Relaxed structures from a DFT study of the intrinsic stacking fault on (111) in a random diamond-cubic Si0.917Ge0.083 alloy

They can include metastable forms and reference structures, such as a clean host or a free molecule. Learned potentials proposed many of the starting structures, and made any amorphous part.

The alloy (Ge12Si132), relaxed in r2SCAN:
144
Lattice="11.5854 -6.6889 0 0 13.3777 0 -1.9309 1.1148 18.9588" pbc="T T T"
Si 1.93 -1.113 0.397
Si 5.799 -1.109 0.368
Si 9.648 -1.082 0.398
Si 0.031 2.212 0.403
Si 3.868 2.225 0.397
Si 7.724 2.234 0.396
Si 1.932 5.561 0.397
Si 5.795 5.562 0.403
Si 9.653 5.574 0.404
Si -0.006 8.933 0.384
Ge 3.855 8.92 0.41
Si 7.701 8.905 0.409
Si 1.923 -1.111 2.775
Ge 5.789 -1.116 2.782
Si 9.633 -1.125 2.763
Si 0.002 2.226 2.78
Si 3.857 2.231 2.776
Si 7.73 2.237 2.776
Si 1.96 5.554 2.769
Si 5.798 5.572 2.78
Si 9.652 5.578 2.782
Si 3.858 8.912 2.82
Si 7.718 8.906 2.783
Si 0.005 8.957 2.757
Ge 0.005 6.694 3.543
Si 9.648 -3.349 3.559
Si 3.83 0.013 3.576
Si 7.747 0.017 3.579
Si 1.931 3.34 3.573
Si 5.79 3.343 3.558
Si 9.659 3.353 3.566
Si 3.868 6.679 3.579
Si 7.724 6.685 3.573
Si 1.932 10.044 3.577
Si 5.794 10.003 3.594
Si -0.004 13.376 3.573
Si 9.654 -3.353 5.922
Si 5.796 -3.347 5.948
Si 3.832 -0.014 5.929
Si 7.747 -0.012 5.931
Si 1.937 3.336 5.935
Si 9.655 3.349 5.927
Si 5.788 3.373 5.908
Si 3.868 6.689 5.939
Si 7.725 6.697 5.931
Si 1.931 10.039 5.935
Si -0.002 13.374 5.934
Ge 0.005 6.69 5.977
Si 9.657 -5.575 6.711
Si 7.732 -2.235 6.721
Si 1.924 1.11 6.723
Ge 5.788 1.118 6.72
Si 9.631 1.136 6.743
Si -0.001 4.419 6.732
Si 3.862 4.462 6.721
Si 7.721 4.466 6.68
Si 1.964 7.825 6.736
Si 5.796 7.801 6.726
Si 0.002 11.146 6.721
Si 3.861 11.145 6.724
Si 9.664 -5.538 9.068
Si 3.866 -2.23 9.088
Si 7.724 -2.225 9.084
Si 1.933 1.113 9.083
Si 5.785 1.108 9.117
Si 9.651 1.117 9.097
Ge 7.694 4.442 9.071
Si -0.001 4.452 9.086
Si 3.854 4.455 9.082
Si 1.938 7.808 9.088
Si 5.788 7.807 9.087
Si 0.035 11.132 9.078
Si 1.926 5.574 9.839
Si 7.724 -4.457 9.859
Si 1.942 -1.113 9.872
Si 5.791 -1.118 9.873
Si 9.655 -1.115 9.863
Si 0.011 2.232 9.873
Si 3.855 2.231 9.881
Si 7.716 2.197 9.899
Si 5.758 5.589 9.883
Ge 9.683 5.591 9.886
Si 0.003 8.913 9.877
Si 3.859 8.921 9.875
Si 1.931 -1.113 12.233
Si 5.791 -1.085 12.229
Si 9.642 -1.112 12.222
Si 0.007 2.217 12.231
Si 3.859 2.23 12.241
Ge 1.926 5.571 12.238
Si 5.799 5.577 12.238
Si -0.009 8.924 12.241
Si 3.84 8.91 12.231
Si 7.751 8.9 12.214
Si 7.722 2.236 12.25
Si 9.662 5.573 12.279
Ge 5.799 -3.344 13.021
Si 9.665 -3.347 12.98
Si 0.005 -0.002 13.035
Si 3.858 0.004 13.022
Si 7.721 0.008 13.024
Si 1.928 3.314 13.038
Si 5.789 3.348 13.025
Si 9.651 3.344 13.035
Si -0.036 6.701 13.028
Si 3.888 6.697 13.033
Si 7.731 6.687 13.03
Si 1.924 10.037 13.021
Ge 9.653 -3.353 15.374
Si 0.007 0.002 15.393
Si 3.863 0.008 15.384
Si 7.715 0.007 15.384
Si 1.938 3.343 15.394
Si 5.796 3.345 15.385
Si 9.655 3.34 15.394
Si -0.031 6.679 15.381
Si 3.896 6.675 15.384
Si 7.723 6.684 15.392
Si 5.783 10.028 15.413
Si 1.932 10.066 15.378
Si 3.861 -2.218 16.176
Si 7.699 -2.215 16.16
Si 1.933 1.116 16.185
Si 5.79 1.122 16.171
Si 9.644 1.113 16.191
Si 0.019 4.466 16.186
Si 3.871 4.453 16.181
Si 7.722 4.456 16.177
Ge 1.933 7.804 16.172
Si 5.803 7.801 16.196
Si 9.655 7.771 16.191
Si -0.002 11.154 16.173
Si 3.877 -2.217 18.55
Si 5.792 1.13 18.549
Si -0.025 11.166 18.547
Ge 7.727 -2.229 18.564
Si 1.93 1.113 18.561
Si 9.658 1.122 18.571
Si 0.012 4.452 18.561
Si 3.864 4.454 18.563
Si 7.716 4.464 18.557
Si 1.933 7.773 18.58
Si 5.788 7.797 18.572
Si 9.655 7.795 18.567

The alloy (Ge12Si132), relaxed in r2SCAN:
144
Lattice="11.5854 -6.6889 0 0 13.3777 0 0 -2.2296 18.9588" pbc="T T T"
Si 7.698 -4.468 0.379
Si 1.936 -1.12 0.4
Si 5.793 -1.119 0.399
Si 9.654 -1.079 0.413
Si 0.025 2.209 0.388
Si 3.874 2.217 0.389
Si 7.727 2.229 0.393
Si 1.92 5.582 0.395
Ge 5.79 5.567 0.409
Si 9.662 5.575 0.401
Si -0.001 8.926 0.398
Si 3.849 8.928 0.404
Ge 7.712 -4.463 2.789
Si 11.57 -4.48 2.756
Si 1.931 -1.116 2.78
Si 5.787 -1.114 2.777
Si 9.659 -1.102 2.787
Si 3.896 2.211 2.763
Si 7.728 2.232 2.772
Si 11.584 2.236 2.779
Si 1.932 5.61 2.765
Si 5.791 5.563 2.82
Si 9.655 5.564 2.779
Si 3.85 8.925 2.781
Ge 1.938 3.345 3.541
Si 11.581 -6.695 3.567
Si 5.757 -3.33 3.582
Si 9.68 -3.332 3.569
Si 3.861 -0.003 3.57
Si 7.717 0.004 3.558
Si 5.801 3.333 3.581
Si 9.655 3.343 3.568
Si 0.003 6.701 3.571
Si 3.864 6.698 3.574
Si 7.727 6.655 3.593
Si 1.923 10.035 3.575
Si 5.761 -3.357 5.932
Si 9.679 -3.358 5.924
Si -0.001 -0.009 5.927
Si 3.867 -0.007 5.934
Si 7.716 0.031 5.909
Si 5.799 3.345 5.941
Si 9.655 3.354 5.928
Si 0.001 6.696 5.93
Si 3.862 6.695 5.933
Si 7.727 6.685 5.947
Si 1.927 10.032 5.936
Ge 1.936 3.344 5.975
Si 9.661 -5.579 6.722
Si 3.853 -2.232 6.724
Ge 7.72 -2.224 6.717
Si 11.562 -2.208 6.74
Si 1.93 1.075 6.735
Si 5.79 1.12 6.723
Si 9.65 1.124 6.68
Si 3.894 4.482 6.735
Si 7.727 4.457 6.728
Si 1.933 7.804 6.721
Si 5.792 7.801 6.723
Si 0 11.148 6.713
Si 9.654 -5.569 9.084
Si 3.864 -2.23 9.083
Si 7.716 -2.235 9.115
Si 11.581 -2.228 9.094
Si 1.929 1.108 9.088
Si 5.784 1.111 9.083
Ge 9.624 1.099 9.071
Si 3.868 4.464 9.087
Si 7.719 4.463 9.088
Si 1.967 7.788 9.077
Si 5.797 7.803 9.087
Si 0.008 11.185 9.069
Si 3.857 2.229 9.84
Si 7.722 -4.462 9.872
Si 1.942 -1.114 9.874
Si 5.787 -1.114 9.882
Si 9.649 -1.147 9.896
Si 0 2.229 9.864
Si 7.688 2.244 9.885
Si 1.934 5.568 9.875
Si 5.791 5.576 9.875
Si 9.654 5.576 9.861
Ge 0.029 8.934 9.885
Si 3.875 8.92 9.87
Si 11.573 -4.457 12.223
Si 7.722 -4.43 12.228
Si 1.938 -1.131 12.232
Si 5.791 -1.116 12.243
Si 9.655 -1.11 12.248
Ge 3.857 2.225 12.239
Si 7.73 2.23 12.241
Si 1.922 5.578 12.239
Si 5.771 5.564 12.23
Si 9.682 5.556 12.217
Si 3.864 8.919 12.232
Si 0.01 8.915 12.277
Si 5.79 -3.342 13.024
Si 9.651 -3.336 13.021
Si 0.012 -0.003 12.982
Si 3.859 -0.032 13.038
Si 7.722 0.001 13.026
Si 11.583 -0.001 13.034
Si 9.663 3.34 13.027
Si 1.895 3.356 13.029
Si 5.818 3.353 13.036
Si 3.854 6.693 13.017
Ge 7.728 6.691 13.022
Si 1.938 10.029 13.036
Si 5.794 -3.339 15.387
Si 9.642 -3.335 15.38
Ge 0 -0.007 15.377
Si 3.868 -0.004 15.394
Si 7.73 -0.005 15.386
Si 1.899 3.336 15.382
Si 5.825 3.333 15.388
Si 9.658 3.337 15.387
Si 0.001 6.685 15.394
Si 3.859 6.724 15.372
Si 7.712 6.688 15.415
Si 1.94 10.031 15.395
Si 9.63 -5.555 16.156
Si 3.865 -2.231 16.187
Si 7.719 -2.227 16.182
Si 11.571 -2.231 16.186
Si 1.953 1.124 16.192
Si 5.804 1.106 16.17
Si 9.655 1.111 16.179
Ge 3.861 4.467 16.172
Si 7.739 4.456 16.186
Si 1.928 7.806 16.182
Si 5.785 7.815 16.182
Si 0.003 11.114 16.187
Si 5.797 1.084 18.545
Ge 9.656 -5.563 18.558
Si 3.863 -2.239 18.563
Si 7.72 -2.227 18.563
Si 11.579 -2.218 18.563
Si 1.946 1.117 18.571
Si 9.654 1.118 18.56
Si 3.835 4.478 18.58
Si 7.746 4.464 18.556
Si 1.926 7.806 18.562
Si 5.777 7.803 18.559
Si 0.01 11.133 18.561

The alloy (Ge12Si132), relaxed in r2SCAN:
144
Lattice="11.5854 -6.6889 0 0 13.3777 0 1.9309 1.1148 18.9598" pbc="T T T"
Si 11.624 -4.475 0.401
Si 5.788 -1.107 0.398
Si 9.657 -1.071 0.381
Si 3.87 2.229 0.4
Si 7.721 2.232 0.394
Si 11.588 2.235 0.397
Si 1.923 5.57 0.392
Si 5.795 5.555 0.396
Si 9.659 5.567 0.4
Si 3.848 8.929 0.394
Ge 7.691 8.902 0.415
Si 1.934 12.259 0.401
Si 11.591 -4.471 2.778
Si 5.785 -1.11 2.776
Ge 9.649 -1.109 2.79
Si 3.862 2.23 2.78
Si 7.718 2.232 2.774
Si 11.593 2.237 2.778
Si 1.907 5.556 2.762
Si 5.826 5.553 2.768
Si 9.66 5.575 2.777
Si 7.716 8.908 2.823
Si 3.865 8.958 2.764
Si 1.931 12.267 2.781
Ge 3.867 6.691 3.539
Si 9.659 -3.376 3.582
Si 3.858 0.001 3.571
Si 7.689 0.017 3.58
Si 11.611 0.017 3.581
Si 1.927 3.339 3.569
Si 5.793 3.339 3.573
Si 9.651 3.345 3.554
Si 7.731 6.677 3.582
Si 11.588 6.686 3.569
Si 1.934 10.043 3.569
Si 5.794 10.044 3.579
Si 9.659 -3.347 5.939
Si 3.859 -0.002 5.933
Si 7.692 -0.013 5.931
Si 11.61 -0.012 5.933
Si 1.93 3.336 5.929
Si 5.798 3.336 5.935
Si 9.649 3.373 5.906
Si 7.73 6.688 5.941
Si 11.586 6.697 5.929
Si 1.93 10.039 5.929
Si 5.792 10.04 5.936
Ge 3.866 6.688 5.974
Si 7.723 -2.233 6.72
Si 11.591 -2.236 6.722
Si 1.931 1.113 6.712
Si 5.784 1.11 6.725
Ge 9.649 1.119 6.72
Si 3.86 4.419 6.735
Si 7.722 4.461 6.721
Si 11.58 4.467 6.679
Si 1.908 7.825 6.744
Si 5.823 7.825 6.734
Si 9.657 7.802 6.725
Si 3.862 11.147 6.721
Si 7.728 -2.231 9.085
Si 11.584 -2.226 9.085
Si 5.794 1.113 9.083
Si 9.646 1.108 9.117
Si 1.939 1.151 9.069
Ge 11.554 4.443 9.071
Si 3.86 4.452 9.088
Si 7.716 4.455 9.082
Si 1.927 7.805 9.097
Si 5.799 7.807 9.086
Si 9.65 7.808 9.085
Si 3.896 11.132 9.077
Si 5.789 5.574 9.838
Si 11.585 -4.457 9.862
Si 5.806 -1.114 9.87
Si 9.653 -1.118 9.874
Si 3.874 2.232 9.874
Si 7.718 2.231 9.882
Si 11.579 2.198 9.898
Si 1.932 5.574 9.865
Si 9.62 5.59 9.884
Si 3.866 8.913 9.876
Si 7.722 8.921 9.874
Ge 1.96 12.28 9.885
Si 11.613 -4.477 12.217
Si 5.794 -1.114 12.232
Si 9.653 -1.085 12.23
Si 3.87 2.215 12.231
Si 7.723 2.23 12.242
Si 11.585 2.237 12.249
Si 1.92 5.578 12.224
Ge 5.789 5.57 12.236
Si 9.662 5.577 12.24
Si 3.853 8.924 12.239
Si 7.703 8.91 12.23
Si 1.941 12.262 12.277
Ge 9.659 -3.344 13.026
Si 3.869 -0.004 13.038
Si 7.72 0.004 13.022
Si 11.582 0.009 13.022
Si 1.944 3.341 12.979
Si 5.791 3.313 13.037
Si 9.652 3.348 13.027
Si 3.829 6.701 13.03
Si 7.747 6.698 13.033
Si 11.594 6.685 13.029
Si 1.929 10.034 13.033
Si 5.785 10.036 13.019
Si 9.642 -3.348 15.42
Si 3.87 0 15.396
Si 7.722 0.008 15.384
Si 11.574 0.009 15.38
Ge 1.932 3.335 15.371
Si 5.799 3.341 15.393
Si 9.658 3.342 15.387
Si 3.834 6.681 15.383
Si 7.754 6.676 15.385
Si 11.588 6.68 15.39
Si 1.931 10.031 15.391
Si 5.791 10.066 15.376
Si 7.716 -2.215 16.177
Si 11.564 -2.214 16.152
Si 1.933 1.082 16.19
Si 5.794 1.116 16.19
Si 9.648 1.119 16.174
Si 3.883 4.466 16.186
Si 7.732 4.452 16.176
Si 11.585 4.453 16.181
Si 1.919 7.803 16.18
Ge 5.795 7.808 16.184
Si 9.666 7.796 16.187
Si 3.858 11.152 16.179
Si 7.686 -2.21 18.551
Ge 11.614 -2.212 18.551
Si 1.936 1.104 18.566
Si 5.79 1.118 18.568
Si 9.646 1.123 18.553
Si 3.879 4.458 18.561
Si 7.723 4.451 18.555
Si 11.586 4.454 18.563
Si 1.936 7.817 18.556
Si 5.794 7.804 18.6
Si 9.654 7.763 18.557
Si 3.855 11.151 18.558

The alloy (Ge12Si132), relaxed in r2SCAN:
144
Lattice="11.5854 -6.6889 0 0 13.3777 0 0 -2.2296 18.9595" pbc="T T T"
Si 9.666 -5.608 0.387
Si 3.85 -2.221 0.381
Si 7.694 -2.204 0.356
Si 1.931 1.108 0.366
Si 5.787 1.124 0.374
Si 9.653 1.116 0.376
Si 7.73 4.445 0.381
Si 0.022 4.479 0.379
Si 3.872 4.456 0.376
Si 1.923 7.807 0.383
Ge 5.798 7.808 0.383
Si 0.004 11.137 0.379
Si 11.569 -2.21 2.746
Si 1.932 1.077 2.741
Si 3.897 4.476 2.747
Si 9.662 -5.587 2.762
Si 3.851 -2.237 2.76
Ge 7.71 -2.227 2.764
Si 5.784 1.127 2.752
Si 9.654 1.128 2.756
Si 7.729 4.462 2.76
Si 1.929 7.803 2.762
Si 5.795 7.801 2.795
Si -0.001 11.141 2.758
Ge 1.94 3.341 3.527
Si 5.757 -3.359 3.572
Si 9.678 -3.361 3.551
Si 0.003 -0.014 3.552
Si 3.866 -0.008 3.552
Si 7.717 0.04 3.55
Si 11.58 0.007 3.553
Si 5.802 3.351 3.556
Si 9.656 3.352 3.552
Si 3.862 6.69 3.557
Si 7.729 6.688 3.565
Si 1.924 10.03 3.557
Si 5.761 -3.361 5.939
Si 9.676 -3.362 5.925
Si 0.001 -0.012 5.93
Si 3.867 -0.008 5.933
Si 7.717 0.037 5.916
Si 11.582 0.005 5.93
Si 5.799 3.352 5.936
Si 9.656 3.355 5.931
Si 3.864 6.691 5.934
Si 7.727 6.689 5.942
Si 1.928 10.03 5.937
Ge 1.936 3.341 5.978
Si 9.662 -5.582 6.728
Si 3.854 -2.234 6.729
Ge 7.72 -2.224 6.724
Si 11.559 -2.211 6.743
Si 1.931 1.073 6.741
Si 5.788 1.124 6.725
Si 9.651 1.126 6.69
Si 3.893 4.48 6.742
Si 7.728 4.46 6.729
Si 1.933 7.8 6.723
Si 5.792 7.798 6.732
Si 0.002 11.145 6.721
Si 9.654 -5.571 9.09
Si 3.864 -2.23 9.088
Si 7.716 -2.235 9.121
Si 11.58 -2.229 9.097
Si 1.93 1.107 9.095
Si 5.783 1.114 9.086
Ge 9.625 1.1 9.081
Si 3.868 4.462 9.093
Si 7.719 4.465 9.09
Si 1.967 7.787 9.08
Si 5.797 7.801 9.095
Si 0.009 11.184 9.077
Si 3.856 2.231 9.847
Si 7.723 -4.462 9.878
Si 1.943 -1.112 9.882
Si 5.787 -1.11 9.884
Si 9.649 -1.146 9.902
Si 0 2.229 9.869
Si 7.688 2.248 9.887
Si 1.933 5.568 9.878
Si 5.79 5.576 9.881
Si 9.654 5.577 9.868
Ge 0.031 8.935 9.892
Si 3.874 8.921 9.875
Si 11.572 -4.457 12.228
Si 7.723 -4.43 12.234
Si 1.938 -1.13 12.239
Si 5.791 -1.113 12.245
Ge 3.857 2.226 12.245
Si 7.73 2.234 12.243
Si 1.921 5.579 12.242
Si 5.771 5.565 12.236
Si 9.682 5.556 12.223
Si 3.863 8.92 12.236
Si 9.654 -1.109 12.255
Si 0.01 8.916 12.283
Si 5.79 -3.34 13.024
Si 9.651 -3.337 13.029
Si 0.012 -0.003 12.989
Si 3.859 -0.031 13.046
Si 7.721 0.004 13.029
Si 11.583 -0.001 13.04
Si 9.663 3.34 13.032
Si 1.894 3.355 13.032
Si 5.818 3.353 13.041
Si 3.853 6.692 13.021
Ge 7.727 6.689 13.03
Si 1.938 10.028 13.045
Si 5.794 -3.336 15.386
Si 9.643 -3.337 15.389
Ge 0.001 -0.01 15.384
Si 3.869 -0.003 15.404
Si 7.728 -0.001 15.389
Si 1.899 3.334 15.385
Si 5.824 3.333 15.393
Si 9.657 3.334 15.392
Si 0.001 6.684 15.399
Si 3.859 6.721 15.378
Si 7.711 6.685 15.424
Si 1.939 10.03 15.404
Si 9.631 -5.56 16.158
Si 3.866 -2.231 16.188
Si 7.718 -2.222 16.176
Si 11.573 -2.231 16.186
Si 1.952 1.124 16.195
Si 5.804 1.11 16.178
Si 9.655 1.109 16.18
Ge 3.859 4.463 16.172
Si 7.739 4.453 16.191
Si 1.929 7.804 16.183
Si 5.784 7.819 16.176
Si 0.001 11.113 16.19
Ge 9.652 -5.574 18.543
Si 3.863 -2.227 18.545
Si 7.718 -2.211 18.538
Si 11.583 -2.222 18.545
Si 5.798 1.118 18.538
Si 9.659 1.11 18.543
Si 7.751 4.432 18.545
Si 1.934 7.801 18.545
Si 5.776 7.838 18.531
Si 0.008 11.131 18.546
Si 1.939 1.116 18.555
Si 3.836 4.448 18.562

The alloy (Ge12Si132), relaxed in r2SCAN:
144
Lattice="11.5854 -6.6889 0 0 13.3777 0 1.9309 1.1148 18.9596" pbc="T T T"
Si 7.697 -2.203 0.351
Si 11.614 -2.215 0.389
Si 1.931 1.115 0.375
Si 5.789 1.121 0.377
Si 9.651 1.113 0.38
Si 3.864 4.444 0.376
Si 7.725 4.446 0.377
Si 11.588 4.451 0.378
Si 1.916 7.811 0.372
Ge 5.803 7.811 0.375
Si 9.665 7.77 0.389
Si 3.852 11.156 0.381
Si 3.865 4.42 2.748
Si 1.897 7.822 2.744
Ge 7.722 -2.224 2.757
Si 11.601 -2.228 2.763
Si 1.931 1.11 2.756
Si 5.789 1.118 2.757
Si 9.65 1.121 2.762
Si 7.719 4.462 2.755
Si 11.583 4.462 2.757
Si 5.822 7.818 2.781
Si 9.666 7.794 2.764
Si 3.853 11.145 2.76
Si 9.651 3.352 3.539
Ge 3.855 6.684 3.529
Si 9.684 -3.359 3.556
Si 3.862 -0.002 3.553
Si 7.718 0.032 3.563
Si 11.579 0.001 3.553
Si 1.936 3.334 3.554
Si 5.796 3.34 3.556
Si 7.736 6.688 3.564
Si 11.592 6.686 3.553
Si 1.922 10.038 3.552
Si 5.769 10.028 3.573
Si 9.66 -3.346 5.935
Si 3.861 -0.003 5.934
Si 7.698 -0.01 5.932
Si 11.602 -0.014 5.928
Si 1.932 3.333 5.932
Si 5.798 3.337 5.936
Si 9.649 3.375 5.909
Si 7.732 6.694 5.942
Si 11.589 6.697 5.931
Si 1.928 10.038 5.93
Si 5.793 10.038 5.943
Ge 3.862 6.686 5.98
Si 7.726 -2.232 6.723
Si 11.591 -2.236 6.726
Si 1.934 1.112 6.72
Si 5.787 1.111 6.727
Ge 9.651 1.122 6.734
Si 3.861 4.417 6.743
Si 7.723 4.465 6.725
Si 11.581 4.468 6.688
Si 1.902 7.823 6.745
Si 5.823 7.823 6.742
Si 9.66 7.805 6.728
Si 3.862 11.146 6.726
Si 7.729 -2.231 9.088
Si 11.584 -2.226 9.088
Si 1.94 1.15 9.076
Si 5.795 1.113 9.086
Si 9.647 1.11 9.128
Ge 11.554 4.443 9.079
Si 3.861 4.452 9.096
Si 7.715 4.457 9.085
Si 1.924 7.804 9.099
Si 5.798 7.806 9.093
Si 9.65 7.81 9.089
Si 3.895 11.132 9.082
Si 5.788 5.573 9.847
Si 11.585 -4.458 9.866
Si 5.805 -1.115 9.873
Si 9.652 -1.119 9.878
Si 3.874 2.23 9.879
Si 7.716 2.233 9.886
Si 11.579 2.198 9.906
Si 1.93 5.572 9.868
Si 9.618 5.591 9.887
Si 3.862 8.912 9.879
Si 7.721 8.92 9.878
Ge 1.96 12.278 9.893
Si 11.612 -4.478 12.222
Si 5.794 -1.115 12.236
Si 9.652 -1.086 12.234
Si 3.869 2.214 12.237
Si 7.721 2.231 12.246
Si 1.917 5.576 12.227
Ge 5.788 5.57 12.245
Si 9.661 5.578 12.244
Si 3.851 8.923 12.243
Si 7.703 8.91 12.234
Si 11.585 2.236 12.258
Si 1.941 12.26 12.285
Ge 9.66 -3.343 13.03
Si 3.87 -0.004 13.043
Si 7.72 0.006 13.025
Si 11.582 0.008 13.028
Si 1.943 3.341 12.986
Si 5.79 3.313 13.046
Si 9.652 3.349 13.03
Si 3.826 6.7 13.032
Si 7.749 6.699 13.041
Si 11.595 6.685 13.033
Si 1.929 10.032 13.043
Si 5.785 10.036 13.022
Si 9.644 -3.346 15.424
Si 3.871 0 15.402
Si 7.724 0.011 15.386
Si 11.574 0.008 15.388
Ge 1.932 3.335 15.379
Si 5.8 3.342 15.402
Si 9.66 3.345 15.39
Si 3.83 6.68 15.385
Si 7.756 6.679 15.394
Si 11.591 6.68 15.393
Si 1.933 10.029 15.402
Si 5.791 10.065 15.38
Si 7.716 -2.213 16.173
Si 11.564 -2.215 16.159
Si 1.933 1.082 16.191
Si 5.796 1.116 16.191
Si 9.649 1.123 16.175
Si 3.881 4.468 16.187
Si 7.734 4.454 16.177
Si 11.586 4.454 16.183
Si 1.917 7.799 16.187
Ge 5.79 7.806 16.179
Si 9.672 7.798 16.189
Si 3.861 11.151 16.181
Si 7.708 -2.193 18.526
Ge 11.587 -2.23 18.545
Si 1.941 1.102 18.549
Si 9.65 1.133 18.536
Si 3.867 4.457 18.545
Si 7.726 4.459 18.538
Si 11.589 4.453 18.547
Si 1.925 7.807 18.546
Si 9.684 7.777 18.54
Si 3.864 11.15 18.541
Si 5.793 1.119 18.551
Si 5.766 7.789 18.573

The alloy (Ge12Si132), relaxed in r2SCAN:
144
Lattice="11.5854 -6.6889 0 0 13.3777 0 -1.9309 1.1148 18.9595" pbc="T T T"
Si 3.853 -2.22 0.38
Si 7.696 -2.203 0.351
Si 1.931 1.115 0.375
Si 5.789 1.121 0.38
Si 9.647 1.118 0.365
Si 7.729 4.447 0.38
Si 0.028 4.467 0.382
Si 3.861 4.454 0.382
Si 1.929 7.811 0.375
Ge 5.797 7.808 0.385
Si 9.665 7.768 0.389
Si 0.004 11.138 0.378
Si 9.626 1.14 2.738
Si 1.96 7.822 2.747
Ge 7.718 -2.226 2.758
Si 1.931 1.109 2.756
Si 5.783 1.123 2.762
Si 0.015 4.423 2.75
Si 3.859 4.461 2.758
Si 7.721 4.465 2.759
Si 5.794 7.802 2.797
Si 9.66 7.786 2.764
Si 0.002 11.144 2.757
Si 3.856 11.149 2.759
Si 3.858 -0.004 3.549
Si 5.788 3.353 3.541
Si 9.653 3.354 3.549
Ge -0.002 6.69 3.528
Si 9.679 -3.368 3.553
Si 7.718 0.035 3.562
Si 1.943 3.333 3.557
Si 3.863 6.686 3.56
Si 7.727 6.69 3.562
Si 1.932 10.038 3.553
Si 5.763 10.024 3.576
Si 0.006 13.369 3.555
Si 9.657 -3.357 5.929
Si 5.788 -3.342 5.948
Si 3.837 -0.017 5.925
Si 7.741 -0.007 5.932
Si 1.937 3.335 5.936
Si 9.653 3.35 5.928
Si 5.787 3.375 5.911
Si 3.864 6.693 5.939
Si 7.727 6.697 5.938
Si 1.935 10.037 5.932
Si 0 13.372 5.935
Ge 0.002 6.688 5.978
Si 9.659 -5.578 6.722
Si 7.729 -2.234 6.72
Si 1.928 1.108 6.724
Ge 5.786 1.122 6.733
Si 9.628 1.137 6.747
Si 0 4.418 6.741
Si 3.86 4.465 6.725
Si 7.72 4.467 6.69
Si 1.96 7.826 6.741
Si 5.794 7.804 6.729
Si 0.003 11.143 6.722
Si 3.858 11.147 6.735
Si 9.665 -5.539 9.077
Si 3.864 -2.23 9.097
Si 7.723 -2.226 9.084
Si 1.936 1.111 9.085
Si 5.784 1.109 9.128
Si 9.649 1.116 9.101
Ge 7.694 4.442 9.081
Si 0 4.452 9.094
Si 3.854 4.457 9.085
Si 1.937 7.808 9.093
Si 5.788 7.809 9.089
Si 0.036 11.13 9.079
Si 1.927 5.574 9.845
Si 7.724 -4.457 9.863
Si 1.942 -1.114 9.877
Si 5.793 -1.119 9.879
Si 9.655 -1.117 9.867
Si 0.015 2.23 9.878
Si 3.855 2.233 9.887
Si 7.718 2.197 9.906
Si 5.758 5.59 9.887
Ge 9.686 5.588 9.892
Si 0.002 8.912 9.88
Si 3.86 8.92 9.88
Si 1.931 -1.114 12.238
Si 5.792 -1.086 12.235
Si 9.642 -1.113 12.226
Si 0.009 2.214 12.236
Si 3.86 2.231 12.247
Ge 1.927 5.57 12.244
Si 5.8 5.577 12.243
Si -0.01 8.923 12.244
Si 3.841 8.909 12.235
Si 7.751 8.901 12.219
Si 7.723 2.235 12.259
Si 9.665 5.57 12.284
Ge 5.797 -3.344 13.029
Si 9.667 -3.348 12.985
Si 0.006 -0.003 13.045
Si 3.857 0.005 13.025
Si 7.72 0.008 13.031
Si 1.928 3.314 13.045
Si 5.788 3.349 13.031
Si 9.652 3.343 13.043
Si -0.037 6.7 13.031
Si 3.887 6.698 13.04
Si 7.732 6.686 13.03
Si 1.922 10.037 13.022
Ge 9.655 -3.354 15.38
Si 0.008 0 15.404
Si 3.859 0.009 15.387
Si 7.712 0.008 15.391
Si 1.938 3.342 15.402
Si 5.795 3.346 15.392
Si 9.655 3.339 15.403
Si -0.033 6.68 15.384
Si 3.894 6.677 15.392
Si 7.726 6.682 15.391
Si 5.78 10.031 15.423
Si 1.928 10.066 15.379
Si 3.853 -2.215 16.175
Si 7.7 -2.216 16.157
Si 1.933 1.116 16.192
Si 5.785 1.122 16.173
Si 9.643 1.111 16.193
Si 0.021 4.468 16.186
Si 3.871 4.455 16.183
Si 7.723 4.456 16.178
Ge 1.93 7.805 16.17
Si 5.808 7.799 16.191
Si 9.656 7.771 16.192
Si -0.002 11.151 16.181
Si 3.846 -2.196 18.53
Ge 7.723 -2.233 18.542
Si 5.785 1.132 18.532
Si 0.009 4.457 18.543
Si 3.863 4.462 18.546
Si 7.727 4.458 18.539
Si 5.819 7.778 18.544
Si 9.664 7.789 18.549
Si 0.004 11.149 18.541
Si 1.931 1.12 18.551
Si 9.654 1.118 18.556
Si 1.907 7.789 18.561
